Relaxed structures from a DFT study of an ordered monolayer of the phosphonic acid C8H19O3P (R-PO(OH)2 → RPO3H* + ½ H2, R = octyl) on bare Cu(100)

They can include metastable forms, forms that only their symmetry keeps from distorting, and reference structures, such as a clean host or a free molecule. Many lattices were held, and may come from another functional. Learned potentials proposed many of the starting structures, and made any amorphous part.

A slab (16 C, 24 Cu, 36 H, 6 O and 2 P atoms), relaxed in rev-vdW-DF2 with the first 12 atoms held:
84
Lattice="5.035 0 0 0 7.5525 0 0 0 36" pbc="T T F"
Cu 1.259 1.259 1
Cu 3.776 1.259 1
Cu 1.259 3.776 1
Cu 3.776 3.776 1
Cu 1.259 6.294 1
Cu 3.776 6.294 1
Cu 0 0 2.78
Cu 2.518 0 2.78
Cu 0 2.518 2.78
Cu 2.518 2.518 2.78
Cu 0 5.035 2.78
Cu 2.518 5.035 2.78
Cu 1.262 1.275 4.634
Cu 3.797 1.279 4.62
Cu 1.238 3.776 4.642
Cu 3.734 3.776 4.641
Cu 1.264 6.278 4.634
Cu 3.798 6.275 4.621
Cu 2.601 0.003 6.356
Cu 0.116 7.551 6.437
Cu 2.444 2.456 6.469
Cu 4.989 2.503 6.453
Cu 4.992 5.049 6.451
Cu 2.445 5.101 6.468
O 4.82 3.776 8.076
O 4.616 0.012 8.306
O 2.66 2.501 8.494
O 2.67 5.065 8.494
P 3.467 3.779 8.862
H 1.659 1.754 9.316
H 1.657 5.796 9.308
P 0.194 0 9.692
O 1.047 1.279 10.011
O 1.031 6.262 9.999
C 3.864 3.778 10.627
H 3.318 0.88 10.732
H 3.312 6.679 10.727
H 4.512 2.897 10.782
H 4.511 4.659 10.784
C 3.95 0.001 10.937
H 2.037 2.89 11.405
H 2.031 4.653 11.407
C 2.671 3.774 11.592
C 4.402 7.548 12.4
H 5.034 0.879 12.608
H 5.032 6.661 12.602
H 2.551 0.873 13.083
C 3.1 3.773 13.064
H 2.552 6.665 13.077
H 3.733 2.888 13.27
H 3.737 4.654 13.271
C 3.179 7.544 13.319
H 1.254 2.896 13.777
H 1.264 4.661 13.787
C 1.894 3.774 14.005
C 3.502 7.539 14.811
H 4.12 0.871 15.064
H 4.125 6.655 15.056
H 1.622 0.862 15.418
H 1.624 6.65 15.404
C 2.245 3.762 15.494
H 2.864 2.873 15.723
H 2.877 4.638 15.736
C 2.239 7.531 15.672
H 0.371 2.888 16.136
H 0.387 4.654 16.155
C 1.004 3.763 16.389
C 2.505 7.518 17.176
H 3.118 6.632 17.437
H 3.12 0.845 17.452
H 0.613 0.842 17.739
H 0.613 6.634 17.725
C 1.314 3.743 17.886
C 1.222 7.512 18.007
H 1.929 2.855 18.12
H 1.941 4.619 18.141
H 4.464 2.859 18.543
H 4.475 4.636 18.561
C 0.056 3.742 18.755
C 1.484 7.499 19.513
H 2.056 0.838 19.822
H 0.301 3.73 19.828
H 2.073 6.613 19.805
H 0.545 7.486 20.09

A slab (16 C, 24 Cu, 36 H, 6 O and 2 P atoms), relaxed in rev-vdW-DF2 with the first 12 atoms held:
84
Lattice="5.035 0 0 0 7.5525 0 0 0 36" pbc="T T F"
Cu 1.259 1.259 1
Cu 3.776 1.259 1
Cu 1.259 3.776 1
Cu 3.776 3.776 1
Cu 1.259 6.294 1
Cu 3.776 6.294 1
Cu 0 0 2.78
Cu 2.518 0 2.78
Cu 0 2.518 2.78
Cu 2.518 2.518 2.78
Cu 0 5.035 2.78
Cu 2.518 5.035 2.78
Cu 1.285 1.27 4.637
Cu 3.758 1.272 4.63
Cu 1.253 3.776 4.628
Cu 3.758 3.777 4.634
Cu 1.289 6.285 4.627
Cu 3.763 6.283 4.623
Cu 0.035 7.551 6.337
Cu 4.986 2.452 6.411
Cu 5.007 5.075 6.368
Cu 2.559 0.026 6.491
Cu 2.492 2.536 6.493
Cu 2.515 5.04 6.512
O 2.333 3.766 8.28
O 0.16 5.071 8.327
O 0.115 2.524 8.392
O 2.696 7.116 8.401
P 0.887 3.793 8.839
H 0.164 6.346 9.015
H 4.054 2.051 9.286
O 5.019 7.242 9.518
P 3.48 0.007 9.623
O 3.42 1.537 9.936
C 0.644 3.897 10.638
H 4.572 3.899 10.699
H 2.867 5.642 10.776
H 0.963 4.897 10.967
H 0.978 1.815 11.139
C 2.843 6.708 11.068
H 1.782 6.995 11.175
C 1.199 2.812 11.558
H 2.299 2.885 11.604
H 4.691 6.683 12.206
C 3.62 6.905 12.372
H 3.562 0.408 12.695
H 4.547 2.768 12.913
C 0.607 2.932 12.964
H 3.112 4.938 13.109
H 0.746 3.966 13.338
C 3.072 5.986 13.467
H 1.087 0.918 13.598
H 1.998 6.213 13.626
C 1.225 1.955 13.962
H 2.321 2.123 14.002
H 4.88 5.853 14.649
C 3.807 6.088 14.801
H 3.769 7.132 15.168
H 4.595 1.88 15.344
C 0.651 2.08 15.372
H 3.265 4.108 15.489
H 0.761 3.127 15.719
C 3.228 5.151 15.861
H 1.226 0.099 16.028
H 2.153 5.386 16.005
C 1.313 1.145 16.382
H 2.399 1.363 16.422
H 5.01 4.978 17.077
C 3.94 5.233 17.21
H 3.917 6.279 17.573
H 4.681 1.02 17.749
C 0.727 1.254 17.79
H 3.371 3.271 17.917
H 0.799 2.304 18.131
C 3.33 4.318 18.272
H 2.256 4.56 18.381
H 1.343 6.835 18.488
C 1.417 0.338 18.8
H 2.489 0.586 18.891
H 0.056 4.181 19.553
C 4.021 4.434 19.63
H 0.968 0.423 19.802
H 3.953 5.463 20.019
H 3.572 3.761 20.377

A slab (16 C, 24 Cu, 36 H, 6 O and 2 P atoms), relaxed in rev-vdW-DF2 with the first 12 atoms held:
84
Lattice="-5.035 5.035 0 -2.5175 -5.035 0 0 0 36" pbc="T T F"
Cu -3.776 -1.259 1
Cu -1.259 -1.259 1
Cu -6.294 1.259 1
Cu -3.776 1.259 1
Cu -1.259 1.259 1
Cu -3.776 3.776 1
Cu -2.518 -2.517 2.78
Cu -5.035 0 2.78
Cu -2.518 0 2.78
Cu 0 0 2.78
Cu -5.035 2.518 2.78
Cu -2.518 2.518 2.78
Cu -3.8 -1.252 4.642
Cu -6.273 -1.242 4.632
Cu -1.258 -1.244 4.597
Cu -6.296 1.241 4.624
Cu -3.762 1.245 4.639
Cu -1.27 1.25 4.654
Cu -5.055 2.548 6.345
Cu -2.518 -2.585 6.362
Cu -7.534 -0.005 6.478
Cu -2.482 -0.015 6.462
Cu -4.98 0.094 6.505
Cu -2.558 2.496 6.471
O -2.525 -1.464 7.992
O -3.025 2.706 8.416
O -4.919 4.448 8.376
O -5.052 0.188 8.605
P -6.064 -0.955 8.96
H -5.664 1.421 9.129
H -4.353 -2.793 9.21
P -2.314 -1.997 9.415
O -6.04 2.25 9.67
O -3.497 -2.972 9.777
H -3.219 -0.034 10.28
H -1.453 -0.001 10.294
C -2.323 -0.624 10.554
C -6.101 -1.201 10.765
H -4.415 3.132 10.941
H -5.173 -1.754 10.995
H -7.132 0.58 11.477
H -5.377 0.717 11.476
C -6.206 0.017 11.685
C -2.328 -0.987 12.041
H -3.178 -1.656 12.273
H -1.413 -1.554 12.293
H -1.581 0.952 12.641
H -3.34 0.821 12.665
C -2.411 0.271 12.911
C -6.161 -0.374 13.164
H -5.233 -0.945 13.368
H -4.478 3.971 13.397
H -5.4 1.536 13.83
H -2.125 -3.631 13.885
C -6.227 0.843 14.087
C -2.367 -0.017 14.411
H -3.201 -0.695 14.683
H -1.439 -0.569 14.653
H -4.133 -3.104 14.977
H -3.376 1.798 15.026
C -2.443 1.251 15.263
C -6.152 0.503 15.575
H -6.977 -0.188 15.837
H -5.217 -0.053 15.779
H -5.39 2.425 16.21
H -2.114 -2.738 16.263
C -6.218 1.737 16.475
C -2.378 0.985 16.767
H -1.447 0.435 17.004
H -3.208 0.31 17.057
H -4.125 -2.11 17.326
H -3.367 2.816 17.352
C -2.446 2.26 17.609
C -6.149 1.417 17.969
H -6.989 0.749 18.236
H -5.228 0.839 18.175
H -5.33 3.331 18.624
H -2.07 -1.788 18.678
C -6.183 2.667 18.848
C -2.408 1.995 19.113
H -3.257 1.365 19.426
H -1.483 1.468 19.401
H -4.973 -2.104 19.692
H -6.137 2.416 19.919

A slab (16 C, 24 Cu, 36 H, 6 O and 2 P atoms), relaxed in rev-vdW-DF2 with the first 12 atoms held:
84
Lattice="2.5175 7.5525 0 -5.035 0 0 0 0 36" pbc="T T F"
Cu -3.776 1.259 1
Cu -1.259 1.259 1
Cu -1.259 3.776 1
Cu 1.259 3.776 1
Cu -1.259 6.294 1
Cu 1.259 6.294 1
Cu -2.518 0 2.78
Cu 0 0 2.78
Cu -2.518 2.518 2.78
Cu 0 2.518 2.78
Cu -2.517 5.035 2.78
Cu 0 5.035 2.78
Cu -3.833 1.253 4.639
Cu -1.277 1.255 4.636
Cu -3.769 3.768 4.648
Cu -1.243 3.768 4.625
Cu -1.231 6.305 4.649
Cu 1.285 6.308 4.641
Cu -2.598 2.515 6.424
Cu -2.407 4.994 6.398
Cu -0.047 7.53 6.431
Cu -0.056 2.587 6.461
Cu 0.126 5.081 6.477
Cu 2.499 7.501 6.507
O -2.57 1.217 8.05
O -0.328 0.027 8.5
O -0.49 2.558 8.482
O -2.221 4.931 8.478
O 0.32 5.366 8.703
P -1.224 1.218 8.836
H -1.248 5.058 8.781
H 0.552 2.873 9.199
P 1.542 4.82 9.434
O -3.68 3.333 9.822
C -1.597 1.24 10.613
H -2.166 0.313 10.813
H -2.301 2.069 10.774
H 1.997 6.676 10.814
C -3.071 5.601 10.986
H -4.576 0.725 11.146
H -1.361 4.208 11.115
C -0.366 1.357 11.525
H 0.031 2.384 11.474
H -0.987 5.897 11.466
C -1.749 5.112 11.618
H 1.115 5.38 11.654
H -1.172 0.022 13.039
C -0.647 0.996 12.986
C -1.911 4.824 13.113
H -2.538 3.919 13.236
H -3.718 0.181 13.353
H -1.345 1.734 13.428
H 0.01 3.852 13.372
H -2.478 5.648 13.586
H -3.863 1.893 13.746
C -4.399 0.925 13.814
H 0.003 5.575 13.773
C -0.592 4.643 13.858
C -4.617 0.568 15.283
C -0.788 4.306 15.336
H -1.343 3.351 15.42
H 2.385 7.161 15.35
H -3.857 3.455 15.65
H -0.137 7.262 15.59
H -0.239 1.321 15.756
H -1.439 5.071 15.8
H -2.766 1.418 16.014
C -3.313 0.457 16.074
C 0.517 4.207 16.123
H 1.062 5.17 16.051
C -3.514 0.079 17.542
C 0.313 3.849 17.595
H -1.536 6.667 17.595
H -0.222 2.883 17.659
H -2.729 3.028 17.926
H 0.993 6.796 17.854
H -4.177 0.819 18.025
H -0.355 4.593 18.065
H -1.676 0.945 18.335
C 0.315 7.529 18.318
C -3.413 3.764 18.377
H -2.891 4.735 18.382
H -3.581 3.47 19.425
H 0.149 7.222 19.363

A slab (16 C, 28 Cu, 36 H, 6 O and 2 P atoms), relaxed in rev-vdW-DF2 with the first 14 atoms held:
88
Lattice="-7.5525 2.5175 0 -2.5175 -5.035 0 0 0 36" pbc="T T F"
Cu -3.776 -3.776 1
Cu -8.811 -1.259 1
Cu -6.294 -1.259 1
Cu -3.776 -1.259 1
Cu -1.259 -1.259 1
Cu -6.294 1.259 1
Cu -3.776 1.259 1
Cu -7.553 -2.517 2.78
Cu -5.035 -2.518 2.78
Cu -2.518 -2.518 2.78
Cu -7.553 0 2.78
Cu -5.035 0 2.78
Cu -2.518 0 2.78
Cu 0 0 2.78
Cu -3.783 -3.781 4.614
Cu -8.808 -1.25 4.624
Cu -6.285 -1.242 4.625
Cu -3.795 1.248 4.645
Cu -1.266 -1.276 4.658
Cu -3.76 -1.245 4.657
Cu -6.294 1.255 4.659
Cu -5.04 -2.51 6.35
Cu -7.534 -2.524 6.442
Cu -7.552 2.504 6.386
Cu -2.555 -2.525 6.48
Cu -7.555 0.035 6.471
Cu -5.046 0.001 6.507
Cu -2.485 0.015 6.477
O -7.559 -1.296 8.111
O -2.52 -3.354 8.378
O -2.467 -0.117 8.439
O -5.004 0.383 8.52
P -8.78 -1.335 9.064
H -5.887 1.487 9.142
H -3.506 -2.346 9.225
P -3.752 -0.155 9.26
O -8.978 -2.813 9.59
O -4.038 -1.651 9.741
H -8.321 0.717 10.101
H -5.949 -3.16 10.361
C -8.495 -0.298 10.504
C -3.547 0.843 10.74
H -6.423 -0.861 10.83
H -1.444 0.366 10.962
H -1.897 -2.777 11.062
H -4.485 0.813 11.322
C -7.346 -0.726 11.423
C -2.337 0.472 11.605
H -7.578 -1.71 11.872
H -2.502 -0.515 12.077
H -6.83 1.27 12.055
H -4.396 -2.539 12.175
C -7.108 0.308 12.527
C -4.593 -3.504 12.677
H -2.518 -4.042 13.014
H -5.108 -0.383 13.019
H -8.061 0.499 13.06
H -5.51 -3.354 13.279
C -6.04 -0.095 13.544
C -3.431 -3.843 13.61
H -7.931 -3.112 13.991
H -2.885 -1.806 14.081
H -6.367 -1.005 14.084
H -1.132 0.246 14.145
C -5.735 1.019 14.546
C -3.149 -2.736 14.625
H -8.662 -0.797 15.074
H -3.736 0.361 15.062
H -6.668 1.308 15.067
H -4.079 -2.502 15.178
C -2.04 -3.068 15.622
C -4.667 0.661 15.581
H -6.573 -2.338 15.959
H -1.497 -1.021 16.042
H -2.31 -3.985 16.183
H -4.989 -0.228 16.157
C -6.881 -3.225 16.544
C -1.765 -1.933 16.609
H -4.851 -3.827 17.08
H -7.812 -2.933 17.064
H -2.699 -1.688 17.148
H -7.264 0.029 17.104
C -5.8 -3.558 17.572
C -8.212 0.265 17.616
H -5.602 -2.704 18.24
H -8.479 -0.608 18.234
H -3.582 0.623 18.201
H -8.027 1.112 18.295

A slab (16 C, 28 Cu, 36 H, 6 O and 2 P atoms), relaxed in rev-vdW-DF2 with the first 14 atoms held:
88
Lattice="-7.5525 2.5175 0 -2.5175 -5.035 0 0 0 36" pbc="T T F"
Cu -3.776 -3.776 1
Cu -8.811 -1.259 1
Cu -6.294 -1.259 1
Cu -3.776 -1.259 1
Cu -1.259 -1.259 1
Cu -6.294 1.259 1
Cu -3.776 1.259 1
Cu -7.553 -2.517 2.78
Cu -5.035 -2.518 2.78
Cu -2.518 -2.518 2.78
Cu -7.553 0 2.78
Cu -5.035 0 2.78
Cu -2.518 0 2.78
Cu 0 0 2.78
Cu -3.783 -3.791 4.629
Cu -8.801 -1.266 4.62
Cu -1.25 -1.257 4.642
Cu -3.79 -1.248 4.634
Cu -6.283 -3.77 4.653
Cu -6.285 -1.242 4.66
Cu -6.304 1.245 4.659
Cu -7.5 -2.504 6.393
Cu -2.532 -2.529 6.357
Cu -2.523 -0.014 6.44
Cu -5.013 -2.536 6.487
Cu -7.602 -0.005 6.521
Cu -5.085 0.035 6.474
Cu -7.539 2.51 6.452
O -4.299 -2.422 8.386
O -9.926 -2.32 8.416
O -8.463 -0.156 8.474
O -4.979 0.074 8.563
H -1.856 -1.291 8.738
O -2.559 -0.557 8.719
O -7.393 -2.402 8.782
H -4.946 1.606 8.816
P -8.75 -1.57 9.016
P -4.063 -1.067 9.034
H -5.997 -2.385 10.837
C -8.998 -1.469 10.805
C -4.175 -1.21 10.842
H -0.415 -0.511 10.895
H -4.534 -3.342 11.014
H -2.157 -3.16 10.977
H -3.148 -1.26 11.246
H -4.6 -0.257 11.206
H -6.333 1.435 11.236
C -5.011 -2.397 11.334
H -8.04 -1.168 11.269
C -7.033 2.275 11.421
C -5.185 -2.359 12.852
H -4.399 1.379 12.895
C -7.295 2.42 12.92
H -1.359 -1.534 13.007
H -2.903 -4.246 13.088
H -5.714 -1.427 13.133
H -2.87 0.547 13.206
H -4.191 -2.293 13.341
C -5.946 -3.556 13.421
H -7.326 0.302 13.391
H -8.864 -2.401 13.45
C -7.965 1.196 13.544
C -6.198 -3.442 14.924
C -0.706 -1.151 15.034
H -5.38 0.255 14.984
H -2.354 -2.554 15.115
H -6.775 -2.518 15.126
H -1.329 -0.247 15.18
H -3.838 -0.528 15.338
H -5.231 -3.309 15.449
H -8.34 -0.743 15.519
C -4.421 0.396 15.52
H -7.313 1.564 15.576
C -1.41 -2.355 15.661
C -4.696 0.537 17.017
C -1.716 -2.176 17.148
H -6.4 -0.823 17.098
H -3.36 -3.611 17.237
H -5.285 1.458 17.191
H -2.343 -1.276 17.283
H -4.846 -1.59 17.482
C -5.434 -0.666 17.605
H -3.739 0.688 17.552
H -9.334 -1.774 17.686
H -8.328 0.544 17.693
C -2.414 -3.39 17.761
H -5.634 -0.537 18.68
H -2.648 -3.233 18.825

A slab (16 C, 28 Cu, 36 H, 6 O and 2 P atoms), relaxed in rev-vdW-DF2 with the first 14 atoms held:
88
Lattice="-7.5525 2.5175 0 -2.5175 -5.035 0 0 0 36" pbc="T T F"
Cu -3.776 -3.776 1
Cu -8.811 -1.259 1
Cu -6.294 -1.259 1
Cu -3.776 -1.259 1
Cu -1.259 -1.259 1
Cu -6.294 1.259 1
Cu -3.776 1.259 1
Cu -7.553 -2.517 2.78
Cu -5.035 -2.518 2.78
Cu -2.518 -2.518 2.78
Cu -7.553 0 2.78
Cu -5.035 0 2.78
Cu -2.518 0 2.78
Cu 0 0 2.78
Cu -3.781 -3.778 4.633
Cu -6.3 -1.261 4.63
Cu -3.755 -1.264 4.647
Cu -8.807 -1.245 4.635
Cu -3.785 1.23 4.649
Cu -6.286 1.261 4.644
Cu -1.268 -1.247 4.653
Cu -2.512 -5.007 6.423
Cu -7.526 -2.554 6.446
Cu -5.042 -2.534 6.373
Cu -7.552 0.06 6.404
Cu -2.542 -2.499 6.492
Cu -5.039 -0.053 6.47
Cu -2.492 0.027 6.506
O -2.339 -3.461 8.297
O -2.536 -0.357 8.444
O -7.85 -2.489 8.451
O -5.098 -0.538 8.504
O -7.565 0.027 8.697
H -6.543 -0.199 8.762
P -8.55 -1.216 8.968
P -3.79 -0.265 9.304
H -6.956 -3.245 9.409
O -3.915 1.149 10.018
H -3.509 -2.397 10.266
C -3.661 -1.391 10.693
H -7.097 1.679 10.69
C -8.713 -1.371 10.754
H -3.208 -4.567 10.999
H -5.687 -1.922 11.149
H -7.707 -1.631 11.131
H -8.95 -0.372 11.15
C -9.741 -2.405 11.238
H -2.736 -1.1 11.225
C -4.863 -1.382 11.641
H -5.204 -0.345 11.827
C -9.583 -2.639 12.746
H -3.968 -2.988 12.783
H -8.345 0.65 12.856
H -6.104 1.877 12.926
C -4.542 -2.061 12.973
H -6.359 -3.186 13.238
H -9.495 -1.661 13.259
H -1.594 -0.351 13.295
C -0.645 -0.914 13.397
H -3.875 -1.406 13.567
C -5.784 -2.415 13.789
H -6.45 -1.532 13.867
C -7.935 1.299 14.873
H -1.853 -2.803 15.028
H -7.036 0.658 14.955
H -4.684 -3.722 15.117
C -5.451 -2.926 15.19
H -4.571 0.713 15.39
H -7.68 2.24 15.401
C -1.554 -1.894 15.585
H -2.436 -1.224 15.56
H -4.98 -2.11 15.772
C -6.662 -3.464 15.949
H -7.459 -2.694 15.972
C -1.245 -2.273 17.034
H -7.936 -0.45 17.048
H -2.771 -3.821 17.237
H -3.001 0.391 17.354
C -3.822 1.133 17.378
H -0.915 -1.371 17.584
H -5.423 -0.336 17.57
C -2.432 -2.909 17.757
H -3.29 -2.218 17.797
H -5.948 -3.037 17.944
C -5.029 0.544 18.105
H -5.848 1.28 18.173
H -2.177 -3.187 18.791
H -4.775 0.228 19.129

A slab (16 C, 28 Cu, 36 H, 6 O and 2 P atoms), relaxed in rev-vdW-DF2 with the first 14 atoms held:
88
Lattice="-7.5525 2.5175 0 -2.5175 -5.035 0 0 0 36" pbc="T T F"
Cu -3.776 -3.776 1
Cu -8.811 -1.259 1
Cu -6.294 -1.259 1
Cu -3.776 -1.259 1
Cu -1.259 -1.259 1
Cu -6.294 1.259 1
Cu -3.776 1.259 1
Cu -7.553 -2.517 2.78
Cu -5.035 -2.518 2.78
Cu -2.518 -2.518 2.78
Cu -7.553 0 2.78
Cu -5.035 0 2.78
Cu -2.518 0 2.78
Cu 0 0 2.78
Cu -8.829 -1.284 4.609
Cu -6.263 -1.271 4.633
Cu -1.284 -1.234 4.622
Cu -6.282 1.267 4.598
Cu -6.261 -3.774 4.665
Cu -3.804 -3.777 4.694
Cu -3.776 -1.248 4.673
Cu -7.553 -0.02 6.308
Cu -2.456 -2.57 6.404
Cu -7.54 -2.442 6.419
Cu -2.539 0.008 6.547
Cu -5.079 0.061 6.453
Cu -7.577 2.444 6.454
Cu -5.021 -2.447 6.552
O -5.05 1.471 8.118
O -2.817 -0.292 8.512
O -7.488 2.216 8.52
O -2.489 -2.764 8.563
O -4.899 -1.843 8.593
H -2.674 -3.76 8.719
P -3.452 -1.558 9.048
P -6.235 1.54 9.098
H -5.963 -0.669 9.155
O -6.559 0.049 9.565
H -8.098 -1.537 10.199
C -8.336 -2.55 10.571
H -6.303 -3.265 10.838
C -3.376 -1.602 10.851
H -1.218 -1.789 10.982
H -1.817 -0.129 11.073
H -3.622 -2.638 11.157
H -9.27 -2.465 11.156
H -4.188 -0.957 11.232
C -2.019 -1.162 11.413
C -7.2 -3.068 11.456
H -4.981 1.004 11.915
H -6.486 -1.132 12.084
C -6.88 -2.052 12.557
C -1.972 -1.23 12.94
H -4.967 -2.901 13.143
H -7.824 -1.754 13.056
H -7.368 1.193 13.143
H -3 -4.715 13.159
H -2.135 -2.276 13.269
H -2.811 -0.641 13.359
C -0.657 -0.713 13.525
C -5.902 -2.547 13.621
H -6.334 -3.427 14.137
H -5.122 -0.597 14.129
C -5.574 -1.465 14.65
H -6.517 -1.092 15.095
C -0.635 -0.705 15.053
H -9.245 -1.638 15.235
H -3.698 -2.314 15.329
H -6.035 1.769 15.302
H -1.493 -0.113 15.424
H -8.341 0.781 15.428
C -9.413 -2.656 15.641
C -4.638 -1.924 15.768
H -3.835 0.029 16.218
H -5.099 -2.774 16.308
C -4.308 -0.81 16.763
C -9.421 -2.589 17.169
H -5.25 -0.409 17.182
H -7.949 -0.991 17.362
H -2.731 -4.498 17.498
H -7.259 -2.628 17.468
H -2.438 -1.654 17.507
H -7.071 1.432 17.578
C -8.129 -2.01 17.746
C -3.394 -1.267 17.898
H -3.865 -2.075 18.484
H -3.163 -0.444 18.592
H -8.164 -1.952 18.844

A slab (8 C, 16 Cu, 18 H, 3 O and 1 P atoms), relaxed in rev-vdW-DF2 with the first 8 atoms held:
46
Lattice="5.035 0 0 0 5.035 0 0 0 36" pbc="T T F"
Cu 1.259 1.259 1
Cu 3.776 1.259 1
Cu 1.259 3.776 1
Cu 3.776 3.776 1
Cu 0 0 2.78
Cu 2.518 0 2.78
Cu 0 2.518 2.78
Cu 2.518 2.518 2.78
Cu 1.253 1.27 4.63
Cu 3.783 1.269 4.617
Cu 1.265 3.767 4.647
Cu 3.768 3.76 4.662
Cu 4.994 0.06 6.363
Cu 2.579 2.471 6.448
Cu 0.036 2.613 6.54
Cu 2.485 4.942 6.454
O 2.42 1.103 8.1
O 0.442 2.652 8.67
H 0.505 4.257 9.011
O 0.233 0.193 9.134
P 1.254 1.411 9.062
H 3.17 4.847 10.4
H 2.798 2.359 10.561
C 1.999 1.606 10.693
C 2.587 0.286 11.21
H 1.255 2.024 11.393
H 1.764 4.63 11.471
H 4.314 1.179 12.142
H 4.64 3.714 12.093
C 3.501 0.482 12.418
C 4.104 4.21 12.927
H 2.943 0.976 13.238
H 3.291 3.517 13.219
H 0.848 0.04 13.8
H 1.136 2.566 13.839
C 0.023 4.404 14.105
C 0.602 3.1 14.65
H 4.528 4.933 14.921
H 4.811 2.431 14.958
H 2.387 3.961 15.513
H 2.65 1.434 15.621
C 1.553 3.308 15.83
C 2.106 2.001 16.394
H 1.022 3.861 16.627
H 1.295 1.354 16.764
H 2.803 2.181 17.229

A slab (8 C, 16 Cu, 18 H, 3 O and 1 P atoms), relaxed in rev-vdW-DF2 with the first 8 atoms held:
46
Lattice="2.5175 5.035 0 -5.035 0 0 0 0 36" pbc="T T F"
Cu -3.776 1.259 1
Cu -1.259 1.259 1
Cu -1.259 3.776 1
Cu 1.259 3.776 1
Cu -2.518 0 2.78
Cu 0 0 2.78
Cu -2.518 2.518 2.78
Cu 0 2.518 2.78
Cu -3.771 1.268 4.63
Cu -1.261 3.769 4.626
Cu -1.269 1.248 4.664
Cu 1.26 3.782 4.665
Cu -5.005 0.005 6.444
Cu -0.041 2.487 6.407
Cu -2.459 0.013 6.459
Cu -2.569 2.521 6.481
O -1.085 4.953 8.193
O -0.101 2.604 8.639
O -2.573 2.923 8.735
H 0.881 2.849 8.795
P -1.266 3.661 9.003
H -3.797 1.125 10.506
C -0.988 4.035 10.753
H 0.113 4.037 10.867
C -4.054 0.345 11.243
H -0.124 0.316 11.296
H -1.365 3.187 11.352
H 1.31 2.84 12.381
H -2.354 0.714 12.514
C -3.459 0.707 12.607
C -3.911 2.062 13.147
H 0.028 2.052 13.312
H -1.175 4.951 13.346
H 1.567 4.59 14.227
H -2.104 2.465 14.261
C -3.198 2.453 14.442
C 1.409 3.81 14.998
H -3.366 1.671 15.207
H 0.319 3.799 15.196
H -0.624 1.329 16.07
H -1.796 4.21 16.075
C -2.884 4.206 16.276
C -0.793 0.536 16.817
H -3.047 3.43 17.047
H -1.867 0.545 17.069
H -0.235 0.807 17.727

A slab (8 C, 16 Cu, 18 H, 3 O and 1 P atoms), relaxed in rev-vdW-DF2 with the first 8 atoms held:
46
Lattice="2.5175 5.035 0 -5.035 0 0 0 0 36" pbc="T T F"
Cu -3.776 1.259 1
Cu -1.259 1.259 1
Cu -1.259 3.776 1
Cu 1.259 3.776 1
Cu -2.518 0 2.78
Cu 0 0 2.78
Cu -2.518 2.518 2.78
Cu 0 2.518 2.78
Cu -3.767 1.259 4.631
Cu -1.236 3.771 4.645
Cu -1.268 1.257 4.653
Cu 1.238 3.78 4.657
Cu -2.49 2.56 6.404
Cu 2.496 5.022 6.38
Cu 0.028 2.488 6.481
Cu -0.011 5.024 6.524
O -3.042 0.096 8.485
O 0.16 1.956 8.475
H -1.485 2.3 8.841
O -2.455 2.577 8.793
P -3.555 1.415 9.049
H -0.575 0.152 10.576
C -3.775 1.302 10.835
H 0.872 2.288 11.147
H -1.722 4.24 11.147
C -4.74 0.185 11.261
H -2.786 1.177 11.312
H 0.54 4.219 12.487
C -0.188 0.385 12.699
H -0.699 1.366 12.77
H -3.123 3.351 13.191
C 1.386 4.326 13.197
H -4.35 0.455 13.378
H -0.938 3.381 14.4
H -2.211 0.541 14.592
C 0.838 4.604 14.597
H 0.435 2.545 15.131
C -0.101 3.515 15.113
H 1.681 4.727 15.303
H -2.438 2.546 16.317
C -0.666 3.806 16.505
H -1.208 4.77 16.482
C -1.593 2.7 17.009
H -1.056 1.741 17.09
H 0.17 3.945 17.215
H -2.01 2.935 18
